Relaxed surfaces of VFe (Fd-3m)

Miller indices refer to the conventional cell with roughly a = 5.8 Å. A slab's termination, or an adsorbate's site, needn't be the most stable one. Unless it was free, the lattice is the bulk crystal's, which may come from another functional.

A (110) slab (10 Fe and 10 V atoms, net moment 9.1 μB), relaxed in r2SCAN:
20
Lattice="4.1094 0 0 0 5.8116 0 0 0 22.7788" pbc="T T F"
V 2.055 1.532 7.263
Fe 0 2.913 7.344
Fe 2.055 4.352 7.344
V 0 5.732 7.263
Fe 2.055 0.018 9.329
Fe 0 1.435 9.329
V 2.055 2.903 9.344
V 0 4.361 9.344
V 2.055 1.455 11.389
Fe 0 2.901 11.389
Fe 2.055 4.364 11.389
V 0 5.809 11.389
Fe 2.055 0.018 13.45
Fe 0 1.435 13.45
V 2.055 2.903 13.434
V 0 4.361 13.434
Fe 0 2.913 15.434
Fe 2.055 4.352 15.434
V 2.055 1.532 15.516
V 0 5.732 15.516

A (310) slab (24 Fe and 24 V atoms, net moment 18.6 μB), relaxed in r2SCAN:
48
Lattice="5.8116 0 0 0 9.1889 0 0 0 24.6678" pbc="T T F"
V 2.874 1.321 7.26
V 4.391 5.916 7.26
Fe 5.712 0.958 7.408
Fe 1.552 5.552 7.408
V 0.064 3.587 8.04
V 1.389 8.181 8.04
Fe 2.97 3.706 8.225
Fe 4.295 8.3 8.225
Fe 1.447 1.839 9.128
Fe 0.005 6.434 9.128
V 4.36 1.844 9.175
V 2.904 6.438 9.175
Fe 2.89 0.003 10.027
V 1.45 4.588 10.02
Fe 4.375 4.597 10.027
V 0.003 9.182 10.02
V 2.91 2.764 10.973
Fe 5.81 2.761 10.958
Fe 1.455 7.356 10.958
V 4.355 7.358 10.973
V 1.455 0.912 11.868
Fe 4.358 0.917 11.88
Fe 2.907 5.511 11.88
V 5.81 5.506 11.868
Fe 1.452 3.678 12.787
V 4.36 3.683 12.8
Fe 0.001 8.272 12.787
V 2.904 8.277 12.8
V 0.004 1.831 13.695
Fe 2.904 1.833 13.71
V 1.449 6.425 13.695
Fe 4.361 6.428 13.71
V 4.356 0.007 14.647
V 2.909 4.601 14.647
Fe 5.796 4.591 14.64
Fe 1.469 9.186 14.64
V 1.454 2.751 15.493
Fe 4.353 2.755 15.54
Fe 2.911 7.35 15.54
V 5.81 7.345 15.493
Fe 0.064 0.889 16.443
Fe 1.389 5.483 16.443
V 2.97 1.008 16.628
V 4.294 5.602 16.628
Fe 2.807 3.637 17.26
Fe 4.458 8.231 17.26
V 5.779 3.273 17.407
V 1.485 7.868 17.407

A (111) slab (8 Fe and 8 V atoms, net moment 5.8 μB), relaxed in r2SCAN:
16
Lattice="4.1094 0 0 -2.0547 3.5588 0 0 0 27.1424" pbc="T T F"
V 0 0 7.301
Fe 0 2.373 8.191
Fe 2.055 1.186 8.94
V 0 0 9.737
V 0 2.373 10.64
Fe 2.055 1.186 11.473
Fe 0 0 12.315
V 0 2.373 13.159
V 2.055 1.186 13.984
Fe 0 0 14.828
Fe 0 2.373 15.669
V 2.055 1.186 16.502
V 0 0 17.405
Fe 0 2.373 18.202
Fe 2.055 1.186 18.952
V 0 0 19.842

A (331) slab (16 Fe and 16 V atoms, net moment 14.5 μB), relaxed in r2SCAN:
32
Lattice="4.1094 0 0 2.0547 8.9562 0 0 0 24.8928" pbc="T T F"
V 4.109 0.07 7.36
Fe 4.109 7.549 7.733
Fe 2.055 6.131 8.031
V 4.109 4.766 8.263
V 2.055 3.186 8.539
Fe 4.109 1.895 9.002
Fe 2.055 0.497 9.291
V 2.055 8.053 9.614
V 4.109 6.61 9.964
Fe 2.055 5.168 10.273
Fe 4.109 3.784 10.596
V 2.055 2.366 10.915
V 4.109 0.946 11.297
Fe 4.109 8.486 11.63
Fe 2.055 7.07 11.957
V 4.109 5.659 12.289
V 2.055 4.24 12.604
Fe 4.109 2.829 12.936
Fe 2.055 1.413 13.263
V 2.055 8.953 13.595
V 4.109 7.533 13.977
Fe 2.055 6.115 14.296
Fe 4.109 4.731 14.62
V 2.055 3.289 14.929
V 4.109 1.846 15.279
Fe 2.055 0.445 15.602
Fe 2.055 8.004 15.891
V 4.109 6.713 16.354
V 2.055 5.133 16.63
Fe 4.109 3.768 16.862
Fe 2.055 2.35 17.16
V 4.109 0.873 17.533

A (210) slab (16 Fe and 16 V atoms, net moment 14.1 μB), relaxed in r2SCAN:
32
Lattice="5.8116 0 0 -2.9058 6.4975 0 0 0 24.3063" pbc="T T F"
V -0.016 0.463 7.327
Fe 2.874 0.015 7.426
V 1.438 4.586 7.894
Fe -1.454 4.61 7.97
V 3.006 2.481 8.403
Fe 0.015 2.64 8.609
Fe 4.366 0.642 9.269
V 1.423 0.677 9.291
V -0.022 5.203 9.897
Fe 2.898 5.189 9.855
V 4.338 3.247 10.514
Fe 1.473 3.255 10.515
V 0.005 1.285 11.194
Fe 2.908 1.306 11.19
Fe -1.454 5.849 11.844
V 1.451 5.842 11.846
Fe 0.001 3.897 12.462
V 2.908 3.904 12.46
Fe 4.356 1.943 13.116
V 1.448 1.964 13.113
V 2.927 0.001 13.792
Fe 2.886 6.491 13.792
V -1.431 4.543 14.409
Fe 1.461 4.558 14.451
V 0.03 2.571 15.015
Fe 2.898 2.607 15.037
Fe 1.438 0.609 15.697
V 4.258 0.768 15.903
Fe 0.001 5.136 16.337
V 2.921 5.16 16.413
Fe -1.421 3.234 16.881
V 1.469 2.785 16.979

A (531) slab (22 Fe and 22 V atoms, net moment 19.4 μB), relaxed in r2SCAN:
44
Lattice="7.1177 0 0 -1.1863 7.0181 0 0 0 25.1201" pbc="T T F"
V 1.561 6.948 7.438
Fe 1.24 2.476 7.598
Fe 0.005 4.707 7.867
V 5.95 6.882 8.003
V 5.912 2.191 8.235
Fe 4.749 4.406 8.539
Fe 3.589 6.647 8.797
V 3.534 1.797 9.058
V 2.379 4.074 9.117
Fe 1.175 6.217 9.555
Fe 1.182 1.39 9.708
V -0.002 3.603 9.976
V 5.924 5.803 10.241
Fe 5.941 1.02 10.471
Fe 4.734 3.208 10.704
V 3.548 5.416 10.966
V 3.556 0.617 11.212
Fe 2.369 2.812 11.444
Fe 1.19 5 11.714
V 1.182 0.2 11.96
V 0 2.399 12.19
Fe 5.933 4.61 12.437
Fe 4.743 6.819 12.683
V 4.745 2.012 12.93
V 3.563 4.211 13.16
Fe 2.369 6.43 13.406
Fe 2.376 1.599 13.676
V 1.189 3.795 13.908
V 0.011 6.014 14.154
Fe 0.011 1.203 14.416
Fe 5.922 3.391 14.649
V 4.753 5.627 14.879
V 4.747 0.808 15.144
Fe 3.564 3.021 15.412
Fe 2.383 5.213 15.565
V 2.367 0.338 16.003
V 1.211 2.615 16.063
Fe -0.031 4.783 16.323
Fe 7.114 0.005 16.581
V 5.95 2.221 16.885
V 4.727 4.548 17.117
Fe 3.554 6.723 17.253
Fe 3.505 1.935 17.522
V 1.998 4.481 17.682

A (311) slab (12 Fe and 12 V atoms, net moment 13.3 μB), relaxed in r2SCAN:
24
Lattice="4.1094 0 0 -2.0547 6.8147 0 0 0 24.6355" pbc="T T F"
V 2.055 1.039 7.429
Fe 0 5.06 7.767
Fe 0 2.488 8.227
V 0 0.058 8.648
V 2.055 4.293 8.9
Fe 2.055 1.859 9.539
Fe 0 6.184 9.882
V 0 3.719 10.346
V 0 1.227 10.794
Fe 2.055 5.577 11.202
Fe 2.055 3.117 11.665
V 2.055 0.614 12.112
V 0 4.961 12.524
Fe 0 2.459 12.97
Fe 2.055 6.813 13.434
V 2.055 4.348 13.841
V 2.055 1.856 14.289
Fe 0 6.206 14.753
Fe 0 3.716 15.096
V 0 1.282 15.735
V 2.055 5.518 15.988
Fe 2.055 3.087 16.409
Fe 2.055 0.516 16.868
V 0 4.537 17.207

A (531) slab (22 Fe and 22 V atoms, net moment 18.6 μB), relaxed in r2SCAN:
44
Lattice="7.1177 0 0 -1.1863 7.0181 0 0 0 25.1201" pbc="T T F"
Fe 0.085 1.017 7.476
V 6.051 3.29 7.536
V 4.769 5.643 7.772
Fe 4.794 0.78 8.086
Fe 3.603 2.983 8.287
V 2.317 5.151 8.483
V 2.388 0.505 8.678
Fe 1.199 2.64 9.018
Fe -0.027 4.843 9.209
V 7.108 0.008 9.566
V 5.941 2.215 9.747
Fe 4.746 4.419 9.969
Fe 3.545 6.604 10.224
V 3.569 1.81 10.475
V 2.374 4.027 10.699
Fe 1.176 6.225 10.946
Fe 1.194 1.413 11.231
V -0.003 3.611 11.445
V 5.921 5.808 11.718
Fe 5.93 1.004 11.966
Fe 4.744 3.205 12.191
V 3.551 5.414 12.443
V 3.567 0.601 12.677
Fe 2.373 2.81 12.929
Fe 1.188 5.012 13.154
V 1.197 0.208 13.402
V 0.003 2.404 13.675
Fe 5.924 4.602 13.889
Fe 4.755 6.808 14.174
V 4.744 1.989 14.422
V 3.548 4.205 14.645
Fe 2.387 6.429 14.897
Fe 2.371 1.597 15.151
V 1.177 3.8 15.373
V 0.01 6.008 15.554
Fe 0.027 1.172 15.912
Fe 5.919 3.375 16.102
V 4.73 5.511 16.442
V 4.801 0.865 16.637
Fe 3.515 3.032 16.833
Fe 2.323 5.235 17.035
V 2.349 0.372 17.348
V 1.066 2.725 17.584
Fe -0.085 4.998 17.644

A (511) slab (20 Fe and 20 V atoms, net moment 19 μB), relaxed in r2SCAN:
40
Lattice="4.1094 0 0 -2.0547 10.6765 0 0 0 25.4648" pbc="T T F"
Fe 0 0.79 7.387
V 0 7.551 7.649
V 2.055 2.606 7.791
Fe 2.055 9.057 8.195
Fe 0 4.853 8.41
V 2.055 0.235 8.621
V 2.055 6.771 9.009
Fe 0 2.382 9.182
Fe 0 8.692 9.615
V 2.055 4.369 9.74
V 0 0 10.09
Fe 0 6.314 10.339
Fe 2.055 1.958 10.615
V 2.055 8.289 10.948
V 0 3.952 11.18
Fe 0 10.301 11.509
Fe 2.055 5.933 11.749
V 0 1.584 12.018
V 0 7.91 12.339
Fe 2.055 3.548 12.552
Fe 2.055 9.897 12.913
V 0 5.534 13.126
V 2.055 1.184 13.447
Fe 2.055 7.512 13.716
Fe 0 3.144 13.956
V 0 9.493 14.284
V 2.055 5.155 14.517
Fe 0 0.81 14.85
Fe 0 7.13 15.125
V 2.055 2.768 15.374
V 2.055 9.076 15.725
Fe 0 4.753 15.85
Fe 2.055 0.386 16.283
V 2.055 6.674 16.456
V 0 2.533 16.844
Fe 0 8.592 17.054
Fe 2.055 4.387 17.27
V 0 0.162 17.673
V 0 5.893 17.816
Fe 2.055 1.978 18.078

A (100) slab (8 Fe and 8 V atoms, net moment 6.9 μB), relaxed in r2SCAN:
16
Lattice="4.1094 0 0 0 4.1094 0 0 0 24.7302" pbc="T T F"
V 0 0 7.28
Fe 2.055 2.055 7.401
Fe 2.055 0 8.712
V 0 2.055 8.724
Fe 0 0 10.207
V 2.055 2.055 10.198
V 2.055 0 11.631
Fe 0 2.055 11.629
V 0 0 13.099
Fe 2.055 2.055 13.101
Fe 2.055 0 14.523
V 0 2.055 14.532
Fe 0 0 16.018
V 2.055 2.055 16.007
Fe 0 2.055 17.329
V 2.055 0 17.451

A (211) slab (18 Fe and 18 V atoms, net moment 17 μB), relaxed in r2SCAN:
36
Lattice="4.1094 0 0 0 10.0659 0 0 0 24.0502" pbc="T T F"
V 2.055 3.543 7.301
V 2.055 0.915 7.374
Fe 2.055 5.974 7.425
Fe 2.055 8.464 7.364
Fe 0 2.505 8.413
V 0 7.529 8.392
Fe 0 5.014 8.494
V 0 10.063 8.513
Fe 2.055 1.675 9.643
V 2.055 4.191 9.655
V 2.055 6.704 9.664
Fe 2.055 9.222 9.659
V 0 0.839 10.821
V 0 3.358 10.83
Fe 0 5.876 10.847
Fe 0 8.382 10.828
Fe 2.055 2.516 12.023
Fe 2.055 5.033 12.028
V 2.055 7.553 12.038
V 2.055 10.062 12.012
Fe 0 1.673 13.203
V 0 4.192 13.22
V 0 6.711 13.229
Fe 0 9.234 13.222
V 2.055 0.845 14.386
V 2.055 3.359 14.395
Fe 2.055 5.875 14.407
Fe 2.055 8.394 14.391
V 0 7.552 15.537
Fe 0 2.536 15.556
Fe 0 5.044 15.637
V 0 0.021 15.659
Fe 2.055 1.576 16.626
V 2.055 4.007 16.749
V 2.055 6.635 16.676
Fe 2.055 9.151 16.687

A (221) slab (22 Fe and 22 V atoms, net moment 18.5 μB), relaxed in r2SCAN:
44
Lattice="4.1094 0 0 0 12.3282 0 0 0 24.7302" pbc="T T F"
V 0 0.123 7.343
Fe 2.055 6.097 7.395
V 0 4.709 7.853
Fe 2.055 10.986 7.887
V 2.055 3.177 8.177
Fe 0 9.615 8.326
V 2.055 8.272 8.721
Fe 0 2.038 8.809
Fe 2.055 0.692 9.234
V 0 6.86 9.179
Fe 2.055 5.464 9.665
V 0 11.665 9.681
Fe 0 4.112 10.181
V 2.055 10.303 10.217
V 2.055 2.741 10.648
Fe 0 8.912 10.665
Fe 2.055 7.537 11.142
V 0 1.37 11.179
V 0 6.173 11.615
Fe 2.055 12.326 11.658
V 2.055 4.796 12.103
Fe 0 10.959 12.128
Fe 0 3.424 12.602
V 2.055 9.587 12.628
Fe 2.055 2.057 13.073
V 0 8.21 13.116
V 0 0.685 13.551
Fe 2.055 6.846 13.589
Fe 0 5.471 14.065
V 2.055 11.642 14.082
V 2.055 4.08 14.513
Fe 0 10.271 14.549
V 0 2.718 15.049
Fe 2.055 8.919 15.065
Fe 2.055 1.362 15.496
V 0 7.523 15.551
Fe 0 0.017 15.921
V 2.055 6.111 16.009
Fe 0 4.768 16.404
V 2.055 11.206 16.553
Fe 2.055 3.397 16.844
V 0 9.674 16.877
Fe 2.055 8.286 17.336
V 0 1.932 17.387
